Relaxed crystal structures

IrTeF7 (Cmmm), relaxed in r2SCAN+rVV10:
{"group": "Cmmm", "cell": {"a": 6.791, "b": 10.308, "c": 3.879}, "sites": [["Ir", "2a", 0, 0, 0], ["Te", "2b", 0.5, 0, 0], ["F", "2d", 0, 0, 0.5], ["F", "4j", 0, 0.3858, 0.5], ["F", "8p", 0.2317, 0.1197, 0]]}

IrTeF7 (C2/m), relaxed in r2SCAN+rVV10:
{"group": "C2/m", "cell": {"a": 7.551, "b": 7.363, "c": 10.623, "beta": 97.71}, "sites": [["Ir", "4e", 0.25, 0.25, 0], ["Te", "4i", 0.1705, 0, 0.2931], ["F", "4i", 0.3201, 0, 0.9471], ["F", "4g", 0.5, 0.3377, 0], ["F", "8j", 0.3159, 0.2113, 0.187], ["F", "4i", 0.3984, 0, 0.3781], ["F", "8j", 0.1142, 0.1817, 0.4032]]}

IrTeF7 (C2), relaxed in r2SCAN+rVV10:
{"group": "C2", "cell": {"a": 7.646, "b": 7.219, "c": 9.749, "beta": 97.03}, "sites": [["Ir", "4c", 0.2512, 0.25, 0.011], ["Te", "4c", 0.2978, 0.1304, 0.2552], ["F", "4c", 0.3053, 0.0052, 0.9254], ["F", "2a", 0, 0.833, 0], ["F", "2a", 0, 0.1727, 0], ["F", "4c", 0.3213, 0.8641, 0.1869], ["F", "4c", 0.3342, 0.0083, 0.4208], ["F", "4c", 0.2714, 0.3488, 0.3493], ["F", "4c", 0.5438, 0.1544, 0.2767], ["F", "4c", 0.0595, 0.0704, 0.2616]]}

TeF4 (C2221), no spin, relaxed in r2SCAN+rVV10:
{"group": "C222_1", "cell": {"a": 5.013, "b": 8.64, "c": 6.752}, "sites": [["Te", "4b", 0, 0.2112, 0.25], ["F", "8c", 0.1346, 0.1721, 0.9772], ["F", "8c", 0.2468, 0.059, 0.3134]]}

IrTeF7 (P-1), relaxed in r2SCAN+rVV10:
{"group": "P-1", "cell": {"a": 4.817, "b": 5.381, "c": 10.536, "alpha": 84.18, "beta": 85.59, "gamma": 89.58}, "sites": [["Ir", "1a", 0, 0, 0], ["Ir", "1e", 0.5, 0.5, 0], ["Te", "2i", 0.1791, 0.1537, 0.3291], ["F", "2i", 0.3511, 0.1889, 0.9399], ["F", "2i", 0.8318, 0.3116, 0.0637], ["F", "2i", 0.1056, -0.086, 0.1794], ["F", "2i", 0.3162, 0.4439, 0.1782], ["F", "2i", 0.3598, 0.3132, 0.4502], ["F", "2i", 0.5362, 1.0465, 0.2802], ["F", "2i", -0.1579, 0.1546, 0.5649]]}

IrTeF7 (P2/c), relaxed in r2SCAN+rVV10:
{"group": "P2/c", "cell": {"a": 6.147, "b": 5.053, "c": 7.39, "beta": 82.77}, "sites": [["Ir", "2a", 0, 0, 0], ["Te", "2f", 0.5, 0.2865, 0.25], ["F", "2e", 0, 0.8361, 0.25], ["F", "4g", 0.3072, 0.1108, 0.0145], ["F", "4g", 0.163, 0.3088, 0.3764], ["F", "4g", 0.6208, 0.5737, 0.3631]]}

IrTeF7 (P1), relaxed in r2SCAN+rVV10:
{"group": "P1", "cell": {"a": 4.899, "b": 5.292, "c": 40.47, "alpha": 86.65, "beta": 92.39, "gamma": 89.86}, "sites": [["Ir", "1a", 0, 0, 0], ["Ir", "1a", 0.5014, 0.5002, 0.0002], ["Ir", "1a", 0.4724, 0.619, 0.9106], ["Ir", "1a", 0.9728, 0.1192, 0.9105], ["Ir", "1a", 0.9441, 0.2399, 0.8211], ["Ir", "1a", 0.4437, 0.7397, 0.8212], ["Ir", "1a", 0.4165, 0.8588, 0.7317], ["Ir", "1a", 0.9152, 0.3586, 0.7315], ["Te", "1a", 0.2779, 0.1709, 0.0858], ["Te", "1a", 1.0041, 0.8612, 0.1725], ["Te", "1a", 0.9994, 0.3329, 0.2461], ["Te", "1a", 0.7237, 0.7947, 0.3286], ["Te", "1a", 0.7286, 0.2639, 0.4019], ["Te", "1a", 0.4434, 0.5288, 0.4863], ["Te", "1a", 0.4178, 1.0029, 0.5596], ["Te", "1a", 0.1382, 0.6884, 0.6458], ["F", "1a", 0.3347, 0.1806, 0.9844], ["F", "1a", 0.6686, 0.8179, 0.0161], ["F", "1a", 0.8462, 0.3192, 0.0166], ["F", "1a", 0.1565, 0.6808, 0.9841], ["F", "1a", 0.8136, 0.0591, 0.9551], ["F", "1a", 0.66, 0.5573, 0.9555], ["F", "1a", 0.8061, 0.7998, 0.8947], ["F", "1a", 0.1389, 0.4382, 0.9264], ["F", "1a", 0.3174, 0.9384, 0.9266], ["F", "1a", 0.6278, 0.2999, 0.8945], ["F", "1a", 0.2838, 0.6799, 0.8658], ["F", "1a", 0.1328, 0.179, 0.8658], ["F", "1a", 0.2777, 0.4207, 0.8052], ["F", "1a", 0.6105, 0.0591, 0.837], ["F", "1a", 0.7887, 0.559, 0.8371], ["F", "1a", 0.0991, 0.9205, 0.8051], ["F", "1a", 0.7564, 0.3015, 0.7762], ["F", "1a", 0.603, 0.7997, 0.7765], ["F", "1a", 0.7479, 0.041, 0.7156], ["F", "1a", 0.0818, 0.6782, 0.7473], ["F", "1a", 0.26, 0.178, 0.7476], ["F", "1a", 0.5703, 0.5396, 0.7151], ["F", "1a", 0.1591, 0.9294, 0.046], ["F", "1a", 0.3633, 0.4523, 0.0462], ["F", "1a", 0.4996, 0.3251, 0.118], ["F", "1a", 0.6117, 0.0567, 0.0722], ["F", "1a", 0.2683, 0.8559, 0.1111], ["F", "1a", 0.2568, 0.9296, 0.6857], ["F", "1a", 0.0539, 0.4063, 0.6855], ["F", "1a", 0.9181, 0.5344, 0.6136], ["F", "1a", 0.8039, 0.8004, 0.6596], ["F", "1a", 0.1454, 1.0035, 0.6207], ["F", "1a", 0.7691, 0.7585, 0.1383], ["F", "1a", 0.6944, 0.0029, 0.1895], ["F", "1a", 1.0317, 0.1872, 0.1495], ["F", "1a", 0.1635, 0.0538, 0.2168], ["F", "1a", 0.8357, 0.5516, 0.2012], ["F", "1a", 0.2518, 0.2074, 0.2791], ["F", "1a", 0.3006, 0.4996, 0.2285], ["F", "1a", 0.9571, 0.6376, 0.2692], ["F", "1a", 0.4694, 0.6996, 0.2959], ["F", "1a", 0.4239, 0.9436, 0.3468], ["F", "1a", 0.7625, 0.1184, 0.3052], ["F", "1a", 0.8931, -0.0186, 0.3728], ["F", "1a", 0.5605, 0.4842, 0.3574], ["F", "1a", 0.9771, 0.1406, 0.4354], ["F", "1a", 0.0313, 0.4242, 0.3837], ["F", "1a", 0.6919, 0.5759, 0.4234], ["F", "1a", 0.643, 0.1049, 0.5947], ["F", "1a", 0.7348, 0.8662, 0.5436], ["F", "1a", 0.387, 0.6761, 0.5821], ["F", "1a", 0.2724, 0.812, 0.5149], ["F", "1a", 0.5921, 0.3183, 0.5319], ["F", "1a", 0.2041, 0.6518, 0.4517], ["F", "1a", 0.1325, 0.371, 0.5029], ["F", "1a", 0.4882, 0.2141, 0.4656]]}

IrTeF7 (P21/m), relaxed in r2SCAN+rVV10:
{"group": "P2_1/m", "cell": {"a": 5.201, "b": 6.364, "c": 8.724, "beta": 91.14}, "sites": [["Ir", "2a", 0, 0, 0], ["Te", "2e", 0.1311, 0.25, 0.3785], ["F", "2e", 0.2304, 0.25, 0.9632], ["F", "2e", 0.4634, 0.25, 0.3068], ["F", "2e", 0.7818, 0.25, 0.0562], ["F", "4f", 0.1269, 0.5196, 0.2182], ["F", "4f", 0.2465, 0.0461, 0.5232]]}

IrTeF7 (C2), relaxed in r2SCAN+rVV10:
{"group": "C2", "cell": {"a": 8.131, "b": 4.944, "c": 11.995, "beta": 84.6}, "sites": [["Ir", "4c", 0.1549, 0, 0.0979], ["Te", "4c", 0.4572, 1.0069, 0.3257], ["F", "2a", 0, 0.1659, 0], ["F", "4c", 0.161, 0.6631, 0.0029], ["F", "4c", 0.3176, 0.8552, 0.2049], ["F", "4c", 0.1343, 0.3298, 0.1921], ["F", "4c", 0.9659, 0.8382, 0.1944], ["F", "4c", 0.2463, 0.1345, 0.3802], ["F", "4c", 0.399, 0.6622, 0.3829], ["F", "2b", 0, 0.5802, 0.5]]}

IrTeF7 (P21/c), relaxed in r2SCAN+rVV10:
{"group": "P2_1/c", "cell": {"a": 4.908, "b": 5.282, "c": 20.788, "beta": 85.21}, "sites": [["Ir", "2a", 0, 0, 0], ["Ir", "2d", 0.5, 0.5, 0], ["Te", "4e", 0.1767, 0.2238, 0.1668], ["F", "4e", 0.3516, 0.172, 0.97], ["F", "4e", 0.8274, 0.3269, 0.0321], ["F", "4e", 0.0865, 0.9503, 0.0918], ["F", "4e", 0.3143, 0.4806, 0.0895], ["F", "4e", 0.3759, 0.4161, 0.2229], ["F", "4e", 0.5172, 0.0881, 0.1407], ["F", "4e", 0.1417, 0.9416, 0.2238]]}

IrTeF7 (P21), relaxed in r2SCAN+rVV10:
{"group": "P2_1", "cell": {"a": 4.762, "b": 4.675, "c": 22.341, "beta": 90.92}, "sites": [["Ir", "2a", 0.0041, 0.0034, 0.0624], ["Ir", "2a", 0.4929, 1, 0.8749], ["Te", "2a", 0.0343, 0.8443, 0.5726], ["Te", "2a", 0.4672, 0.0147, 0.2611], ["F", "2a", 0.1104, 0.1938, 0.6122], ["F", "2a", 0.1493, 0.2488, 0.8736], ["F", "2a", 0.1628, 0.0527, 0.4935], ["F", "2a", 0.1693, 0.2428, 0.1293], ["F", "2a", 0.1802, 0.2605, 0.0012], ["F", "2a", 0.2127, 0.2074, 0.3671], ["F", "2a", 0.2072, 0.3089, 0.7542], ["F", "2a", 0.2964, 0.5253, 0.4528], ["F", "2a", 0.2901, 0.7022, 0.6831], ["F", "2a", 0.3286, 0.7318, 0.19], ["F", "2a", 0.3191, 0.7542, 0.8111], ["F", "2a", 0.3341, 0.7597, 0.9406], ["F", "2a", 0.3451, 0.7511, 0.06], ["F", "2a", 0.3825, 0.7085, 0.3121]]}
